Relaxed structures: Li2O

The amount of Pd in Li2O was varied, by putting it in place of one Li atom (3-fold site) in cells of 24 and 12 atoms. In each cell the atoms and the lattice relaxed.

Li2O (Pnma), relaxed in AM05 (SIESTA):
{"group": "Pnma", "cell": {"a": 5.138, "b": 3.128, "c": 5.892}, "sites": [["Li", "4c", 0.0163, 0.25, 0.8376], ["Li", "4c", 0.1429, 0.25, 0.4211], ["O", "4c", 0.2441, 0.75, 0.6021]]}

Pd substituting for Li (3-fold site) in Li2O (Pnma), 6.25% Pd, spin-polarized, relaxed in PBEsol (VASP):
24
Lattice="-5.1926 3.0934 0.149 5.1926 3.0934 -0.149 0.1722 3.0934 -6.0937" pbc="T T T"
Li -1.722 6.96 -5.665
Li 3.449 6.96 -5.558
O 1.48 6.96 -5.467
O 1.495 3.867 -5.441
Li 0.071 5.602 -5.108
Li 0.071 8.318 -5.108
Li 2.625 5.264 -4.09
O -0.938 6.96 -3.973
Li -2.567 5.563 -3.941
O -1.205 3.867 -3.554
Li 0.757 3.867 -3.558
Li 0.954 6.96 -3.565
Li -0.624 2.239 -2.669
Li -0.624 5.495 -2.669
O 1.319 2.282 -2.488
O 1.319 5.452 -2.488
Li -2.414 3.867 -2.039
Pd 2.761 3.867 -1.928
Li 0.057 3.867 -1.034
Li -0.024 0.773 -0.789
O -1.267 2.34 -0.595
O -1.267 5.394 -0.595
Li 1.778 2.312 -0.477
Li -3.415 2.329 -0.328

Pd substituting for Li (3-fold site) in Li2O (Pnma), 6.25% Pd, spin-polarized, relaxed in AM05 (SIESTA):
24
Lattice="-5.2564 3.1153 0.1381 5.2564 3.1153 -0.1381 0.1602 3.1153 -6.142" pbc="T T T"
Li -1.743 7.009 -5.714
Li 3.497 7.009 -5.621
O 1.496 3.894 -5.479
O 1.497 7.009 -5.487
Li 0.056 5.618 -5.142
Li 0.056 8.401 -5.142
Li 2.643 5.321 -4.127
Li -2.613 5.583 -3.989
O -0.96 7.009 -4.002
O -1.227 3.894 -3.599
Li 0.761 3.894 -3.579
Li 0.961 7.009 -3.576
Li -0.659 2.255 -2.686
Li -0.659 5.533 -2.686
O 1.309 2.302 -2.475
O 1.309 5.486 -2.475
Li -2.426 3.894 -2.026
Pd 2.775 3.894 -1.943
Li 0.088 3.894 -1.064
Li 0.004 0.779 -0.851
O -1.296 2.356 -0.621
O -1.296 5.432 -0.621
Li 1.803 2.331 -0.469
Li -3.453 2.342 -0.331

Pd substituting for Li (3-fold site) in Li2O (Pnma), 12.5% Pd, spin-polarized, relaxed in PBEsol (VASP):
12
Lattice="0 -3.0082 0 -5.3746 0 0.5337 0.6127 0 -7.187" pbc="T T T"
O -3.814 -2.256 -6.183
Li -1.756 -2.256 -6.176
Li 0.26 -0.752 -5.968
O -0.505 -2.256 -4.542
Li -3.823 -2.256 -4.291
Li -1.664 -0.752 -4.125
O -3.277 -0.752 -3.26
Li -5.065 -0.752 -2.936
Pd -2.684 -2.256 -1.841
Li -0.621 -2.256 -0.561
O -1.826 -0.752 -0.153
Li -3.796 -0.752 0.116

Pd substituting for Li (3-fold site) in Li2O (Pnma), 12.5% Pd, spin-polarized, relaxed in AM05 (SIESTA):
12
Lattice="0 -3.0308 0 -5.5204 0 0.5552 0.6572 0 -7.1963" pbc="T T T"
O -3.941 -2.273 -6.217
Li -1.786 -2.273 -6.165
Li 0.261 -0.758 -5.966
O -0.468 -2.273 -4.517
Li -3.865 -2.273 -4.32
Li -1.64 -0.758 -4.039
O -3.318 -0.758 -3.27
Li -5.117 -0.758 -2.904
Pd -2.778 -2.273 -1.829
Li -0.679 -2.273 -0.591
O -1.917 -0.758 -0.146
Li -3.931 -0.758 0.117
